Relaxed structures from a DFT study of COH adsorbed on Si-terminated NbSi2(10-12)

They can include metastable forms and reference structures, such as a clean host or a free molecule. Learned potentials proposed many of the starting structures, and made any amorphous part.

A slab (CHNb27OSi60), relaxed in rev-vdW-DF2 with the first 45 atoms held:
90
Lattice="14.3393 0 0 -4.658 10.7008 0 0 0 22.5" pbc="T T F"
Si 10.837 1.617 6
Si 6.56 2.243 6.037
Si -0.275 5.184 6
Si 9.787 5.81 6.037
Si 2.952 8.751 6
Si -1.325 9.377 6.037
Si 13.782 0.504 6.487
Si 2.67 4.071 6.487
Si 5.897 7.638 6.487
Nb 8.364 0.541 6.881
Si 4.105 1.081 6.863
Nb 11.592 4.108 6.881
Si 7.332 4.648 6.863
Nb 0.479 7.674 6.881
Si 10.559 8.215 6.863
Nb 0.284 2.986 7.313
Nb 3.511 6.553 7.313
Nb 6.738 10.12 7.313
Nb 1.702 0.082 7.744
Nb 4.929 3.648 7.744
Nb 8.156 7.215 7.744
Si 9.119 3.031 7.763
Si -1.993 6.598 7.763
Si 1.234 10.165 7.763
Si 12.238 1.901 8.138
Si 1.126 5.468 8.138
Si 4.353 9.035 8.138
Si 6.803 2.023 8.588
Si 2.526 2.649 8.626
Si 10.03 5.59 8.588
Si 5.753 6.216 8.626
Si -1.082 9.157 8.588
Si 8.981 9.783 8.626
Si 9.748 0.911 9.076
Si -1.364 4.478 9.076
Si 1.863 8.045 9.076
Nb 4.331 0.947 9.47
Si 0.071 1.487 9.451
Nb 7.558 4.514 9.47
Si 3.298 5.054 9.451
Nb 10.785 8.081 9.47
Si 6.525 8.621 9.451
Nb 10.589 3.393 9.901
Nb -0.523 6.96 9.901
Nb 2.704 10.526 9.901
Nb 12.003 0.489 10.33
Si 5.09 3.425 10.319
Nb 0.899 4.07 10.306
Si 8.322 6.996 10.322
Nb 4.109 7.633 10.305
Si -2.803 10.555 10.317
Si 8.219 2.298 10.707
Si 11.451 5.862 10.712
Si 0.331 9.431 10.707
Si 12.84 3.049 11.149
Si 2.733 2.431 11.244
Si 1.721 6.621 11.156
Si 9.197 9.557 11.235
Si 4.942 10.192 11.223
Si 5.933 6.004 11.254
Si 5.698 1.326 11.709
Si 8.923 4.889 11.716
Si -2.195 8.46 11.721
Nb 0.328 1.387 12.041
Nb 3.526 4.948 12.045
Nb 6.756 8.523 12.034
Si 10.406 1.928 12.173
Si -0.647 5.494 12.218
Si 2.504 9.032 12.158
Nb 3.355 0.196 12.405
Nb 6.578 3.772 12.404
Nb 9.818 7.326 12.414
Si 12.366 0.508 12.939
Nb 7.943 0.893 12.864
Si 1.18 3.92 12.931
Nb 11.191 4.457 12.867
Si 4.356 7.489 12.947
Nb 0.066 8.029 12.864
Si 4.189 2.634 13.211
Si 7.401 6.193 13.201
Si -3.696 9.779 13.221
Si -1.155 3.022 13.571
Si 8.911 3.297 13.625
Si 1.895 6.4 13.578
Si -2.201 6.86 13.617
Si 1.025 10.432 13.618
Si 5.004 9.824 13.695
C 6.886 9.896 13.961
H 8.355 9.347 15.101
O 7.377 9.406 15.16

A slab (CHNb27OSi60), relaxed in rev-vdW-DF2 with the first 45 atoms held:
90
Lattice="14.3393 0 0 -4.658 10.7008 0 0 0 22.5" pbc="T T F"
Si 10.837 1.617 6
Si 6.56 2.243 6.037
Si -0.275 5.184 6
Si 9.787 5.81 6.037
Si 2.952 8.751 6
Si -1.325 9.377 6.037
Si 13.782 0.504 6.487
Si 2.67 4.071 6.487
Si 5.897 7.638 6.487
Nb 8.364 0.541 6.881
Si 4.105 1.081 6.863
Nb 11.592 4.108 6.881
Si 7.332 4.648 6.863
Nb 0.479 7.674 6.881
Si 10.559 8.215 6.863
Nb 0.284 2.986 7.313
Nb 3.511 6.553 7.313
Nb 6.738 10.12 7.313
Nb 1.702 0.082 7.744
Nb 4.929 3.648 7.744
Nb 8.156 7.215 7.744
Si 9.119 3.031 7.763
Si -1.993 6.598 7.763
Si 1.234 10.165 7.763
Si 12.238 1.901 8.138
Si 1.126 5.468 8.138
Si 4.353 9.035 8.138
Si 6.803 2.023 8.588
Si 2.526 2.649 8.626
Si 10.03 5.59 8.588
Si 5.753 6.216 8.626
Si -1.082 9.157 8.588
Si 8.981 9.783 8.626
Si 9.748 0.911 9.076
Si -1.364 4.478 9.076
Si 1.863 8.045 9.076
Nb 4.331 0.947 9.47
Si 0.071 1.487 9.451
Nb 7.558 4.514 9.47
Si 3.298 5.054 9.451
Nb 10.785 8.081 9.47
Si 6.525 8.621 9.451
Nb 10.589 3.393 9.901
Nb -0.523 6.96 9.901
Nb 2.704 10.526 9.901
Nb 12.009 0.488 10.307
Si 5.083 3.424 10.323
Nb 0.897 4.058 10.309
Si 8.311 6.995 10.337
Nb 4.114 7.616 10.294
Si -2.798 10.556 10.324
Si 8.222 2.299 10.706
Si 11.461 5.85 10.7
Si 0.336 9.436 10.71
Si 2.724 2.425 11.25
Si 12.836 3.06 11.175
Si 1.725 6.632 11.179
Si 9.213 9.574 11.212
Si 4.96 10.168 11.163
Si 5.974 6.009 11.26
Si 5.714 1.317 11.704
Si 8.936 4.899 11.697
Si -2.177 8.44 11.713
Nb 0.306 1.38 12.046
Nb 3.54 4.95 12.038
Nb 6.791 8.485 12.091
Si 10.461 1.906 12.207
Si -0.653 5.467 12.215
Si 2.579 9.033 12.212
Nb 3.362 0.197 12.406
Nb 6.588 3.75 12.413
Nb 9.77 7.359 12.468
Si 12.219 0.288 12.936
Nb 7.976 0.88 12.857
Si 1.153 3.793 12.948
Nb 11.194 4.461 12.86
Si 4.369 7.382 12.923
Nb 0.08 8.017 12.861
Si 4.198 2.628 13.198
Si -3.646 9.784 13.198
Si 7.376 6.058 13.325
Si 12.829 2.64 13.582
Si 8.935 3.272 13.611
Si 1.69 6.162 13.573
Si -2.19 6.855 13.619
Si 4.995 9.787 13.585
Si 1.038 10.424 13.6
C 8.096 7.754 13.791
O 8.013 8.263 15.072
H 8.904 8.234 15.474

A slab (CHNb27OSi60), relaxed in rev-vdW-DF2 with the first 45 atoms held:
90
Lattice="14.3393 0 0 -4.658 10.7008 0 0 0 22.5" pbc="T T F"
Si 10.837 1.617 6
Si 6.56 2.243 6.037
Si -0.275 5.184 6
Si 9.787 5.81 6.037
Si 2.952 8.751 6
Si -1.325 9.377 6.037
Si 13.782 0.504 6.487
Si 2.67 4.071 6.487
Si 5.897 7.638 6.487
Nb 8.364 0.541 6.881
Si 4.105 1.081 6.863
Nb 11.592 4.108 6.881
Si 7.332 4.648 6.863
Nb 0.479 7.674 6.881
Si 10.559 8.215 6.863
Nb 0.284 2.986 7.313
Nb 3.511 6.553 7.313
Nb 6.738 10.12 7.313
Nb 1.702 0.082 7.744
Nb 4.929 3.648 7.744
Nb 8.156 7.215 7.744
Si 9.119 3.031 7.763
Si -1.993 6.598 7.763
Si 1.234 10.165 7.763
Si 12.238 1.901 8.138
Si 1.126 5.468 8.138
Si 4.353 9.035 8.138
Si 6.803 2.023 8.588
Si 2.526 2.649 8.626
Si 10.03 5.59 8.588
Si 5.753 6.216 8.626
Si -1.082 9.157 8.588
Si 8.981 9.783 8.626
Si 9.748 0.911 9.076
Si -1.364 4.478 9.076
Si 1.863 8.045 9.076
Nb 4.331 0.947 9.47
Si 0.071 1.487 9.451
Nb 7.558 4.514 9.47
Si 3.298 5.054 9.451
Nb 10.785 8.081 9.47
Si 6.525 8.621 9.451
Nb 10.589 3.393 9.901
Nb -0.523 6.96 9.901
Nb 2.704 10.526 9.901
Nb 12.003 0.49 10.33
Si 5.09 3.425 10.319
Nb 0.898 4.068 10.308
Si 8.314 7 10.327
Nb 4.106 7.633 10.307
Si -2.805 10.552 10.32
Si 8.221 2.298 10.708
Si 11.451 5.862 10.711
Si 0.334 9.43 10.706
Si 2.735 2.43 11.24
Si 12.839 3.052 11.153
Si 1.721 6.62 11.161
Si 9.191 9.556 11.24
Si 4.941 10.193 11.208
Si 5.938 6.007 11.261
Si 5.7 1.326 11.707
Si 8.922 4.894 11.714
Si -2.182 8.455 11.709
Nb 0.326 1.389 12.039
Nb 3.526 4.947 12.047
Nb 6.753 8.525 12.042
Si 10.412 1.932 12.182
Si -0.648 5.493 12.216
Si 2.505 9.036 12.158
Nb 3.358 0.197 12.405
Nb 6.578 3.773 12.402
Nb 9.825 7.325 12.415
Nb 7.946 0.896 12.868
Si 1.174 3.896 12.933
Nb 11.191 4.461 12.87
Si 4.359 7.46 12.944
Nb 0.072 8.027 12.865
Si 12.359 0.522 12.952
Si 4.187 2.634 13.213
Si 7.41 6.19 13.212
Si -3.671 9.778 13.207
Si -1.177 2.998 13.577
Si 8.905 3.309 13.623
Si 1.834 6.329 13.58
Si -2.202 6.87 13.617
Si 1.028 10.436 13.619
Si 4.996 9.795 13.654
C 6.939 9.836 13.912
O 7.469 9.501 15.154
H 7.244 8.569 15.348

A slab (CHNb27OSi60), relaxed in rev-vdW-DF2 with the first 45 atoms held:
90
Lattice="14.3393 0 0 -4.658 10.7008 0 0 0 22.5" pbc="T T F"
Si 10.837 1.617 6
Si 6.56 2.243 6.037
Si -0.275 5.184 6
Si 9.787 5.81 6.037
Si 2.952 8.751 6
Si -1.325 9.377 6.037
Si 13.782 0.504 6.487
Si 2.67 4.071 6.487
Si 5.897 7.638 6.487
Nb 8.364 0.541 6.881
Si 4.105 1.081 6.863
Nb 11.592 4.108 6.881
Si 7.332 4.648 6.863
Nb 0.479 7.674 6.881
Si 10.559 8.215 6.863
Nb 0.284 2.986 7.313
Nb 3.511 6.553 7.313
Nb 6.738 10.12 7.313
Nb 1.702 0.082 7.744
Nb 4.929 3.648 7.744
Nb 8.156 7.215 7.744
Si 9.119 3.031 7.763
Si -1.993 6.598 7.763
Si 1.234 10.165 7.763
Si 12.238 1.901 8.138
Si 1.126 5.468 8.138
Si 4.353 9.035 8.138
Si 6.803 2.023 8.588
Si 2.526 2.649 8.626
Si 10.03 5.59 8.588
Si 5.753 6.216 8.626
Si -1.082 9.157 8.588
Si 8.981 9.783 8.626
Si 9.748 0.911 9.076
Si -1.364 4.478 9.076
Si 1.863 8.045 9.076
Nb 4.331 0.947 9.47
Si 0.071 1.487 9.451
Nb 7.558 4.514 9.47
Si 3.298 5.054 9.451
Nb 10.785 8.081 9.47
Si 6.525 8.621 9.451
Nb 10.589 3.393 9.901
Nb -0.523 6.96 9.901
Nb 2.704 10.526 9.901
Nb 12.005 0.492 10.313
Si 5.087 3.423 10.326
Nb 0.897 4.058 10.308
Si 8.317 6.987 10.322
Nb 4.119 7.639 10.315
Si -2.799 10.557 10.315
Si 8.218 2.29 10.737
Si 11.447 5.87 10.697
Si 0.326 9.433 10.7
Si 2.725 2.426 11.249
Si 12.841 3.06 11.169
Si 5.949 6 11.223
Si 1.729 6.625 11.173
Si 4.945 10.208 11.176
Si 9.183 9.566 11.253
Si 5.696 1.316 11.7
Si 8.933 4.879 11.728
Si -2.188 8.462 11.705
Nb 0.314 1.378 12.036
Nb 3.545 4.943 12.037
Nb 6.767 8.525 12.032
Si 10.458 1.911 12.181
Si -0.632 5.463 12.203
Si 2.569 8.995 12.194
Nb 3.355 0.196 12.405
Nb 9.81 7.335 12.414
Nb 6.577 3.759 12.498
Nb 0.071 7.997 12.85
Si 12.255 0.268 12.947
Nb 7.938 0.889 12.939
Si 1.161 3.792 12.944
Nb 11.238 4.479 12.854
Si 4.391 7.343 12.955
Si 4.188 2.635 13.215
Si 7.398 6.263 13.184
Si -3.697 9.773 13.216
Si 0.996 10.329 13.538
Si 12.89 2.654 13.573
Si 1.687 6.155 13.576
Si -2.189 6.869 13.592
Si 4.966 9.736 13.553
Si 9.162 3.424 13.772
C 7.509 2.778 14.147
O 7.304 1.788 15.104
H 6.334 1.593 15.164

A slab (CHNb27OSi60), relaxed in rev-vdW-DF2 with the first 45 atoms held:
90
Lattice="14.3393 0 0 -4.658 10.7008 0 0 0 22.5" pbc="T T F"
Si 10.837 1.617 6
Si 6.56 2.243 6.037
Si -0.275 5.184 6
Si 9.787 5.81 6.037
Si 2.952 8.751 6
Si -1.325 9.377 6.037
Si 13.782 0.504 6.487
Si 2.67 4.071 6.487
Si 5.897 7.638 6.487
Nb 8.364 0.541 6.881
Si 4.105 1.081 6.863
Nb 11.592 4.108 6.881
Si 7.332 4.648 6.863
Nb 0.479 7.674 6.881
Si 10.559 8.215 6.863
Nb 0.284 2.986 7.313
Nb 3.511 6.553 7.313
Nb 6.738 10.12 7.313
Nb 1.702 0.082 7.744
Nb 4.929 3.648 7.744
Nb 8.156 7.215 7.744
Si 9.119 3.031 7.763
Si -1.993 6.598 7.763
Si 1.234 10.165 7.763
Si 12.238 1.901 8.138
Si 1.126 5.468 8.138
Si 4.353 9.035 8.138
Si 6.803 2.023 8.588
Si 2.526 2.649 8.626
Si 10.03 5.59 8.588
Si 5.753 6.216 8.626
Si -1.082 9.157 8.588
Si 8.981 9.783 8.626
Si 9.748 0.911 9.076
Si -1.364 4.478 9.076
Si 1.863 8.045 9.076
Nb 4.331 0.947 9.47
Si 0.071 1.487 9.451
Nb 7.558 4.514 9.47
Si 3.298 5.054 9.451
Nb 10.785 8.081 9.47
Si 6.525 8.621 9.451
Nb 10.589 3.393 9.901
Nb -0.523 6.96 9.901
Nb 2.704 10.526 9.901
Nb 11.997 0.497 10.306
Si 5.091 3.436 10.31
Nb 0.901 4.059 10.316
Si 8.312 6.991 10.322
Nb 4.118 7.623 10.301
Si -2.805 10.564 10.311
Si 8.227 2.294 10.704
Si 11.454 5.871 10.709
Si 0.335 9.428 10.714
Si 12.837 3.075 11.181
Si 1.719 6.626 11.176
Si 9.155 9.545 11.214
Si 4.948 10.204 11.186
Si 2.724 2.428 11.302
Si 5.949 6.003 11.255
Si 5.742 1.303 11.652
Si 8.952 4.897 11.702
Si -2.188 8.448 11.719
Nb 0.299 1.378 12.038
Nb 3.529 4.953 12.043
Nb 6.76 8.516 12.04
Si 10.462 1.893 12.213
Si -0.657 5.465 12.227
Si 2.593 9.022 12.181
Nb 3.325 0.167 12.446
Nb 6.612 3.772 12.367
Nb 9.817 7.325 12.405
Si 12.253 0.216 12.945
Nb 7.959 0.88 12.874
Nb 11.197 4.458 12.865
Si 4.381 7.358 12.928
Nb 0.088 8.059 12.877
Si 1.147 3.807 12.957
Si 7.441 6.203 13.202
Si -3.788 9.767 13.182
Si 4.352 2.777 13.256
Si 12.759 2.564 13.577
Si 8.922 3.279 13.589
Si 1.723 6.22 13.587
Si -2.167 6.858 13.623
Si 4.921 9.736 13.58
Si 0.963 10.543 13.754
C 4.29 1.188 14.221
O 3.117 0.653 14.795
H 2.414 1.341 14.868
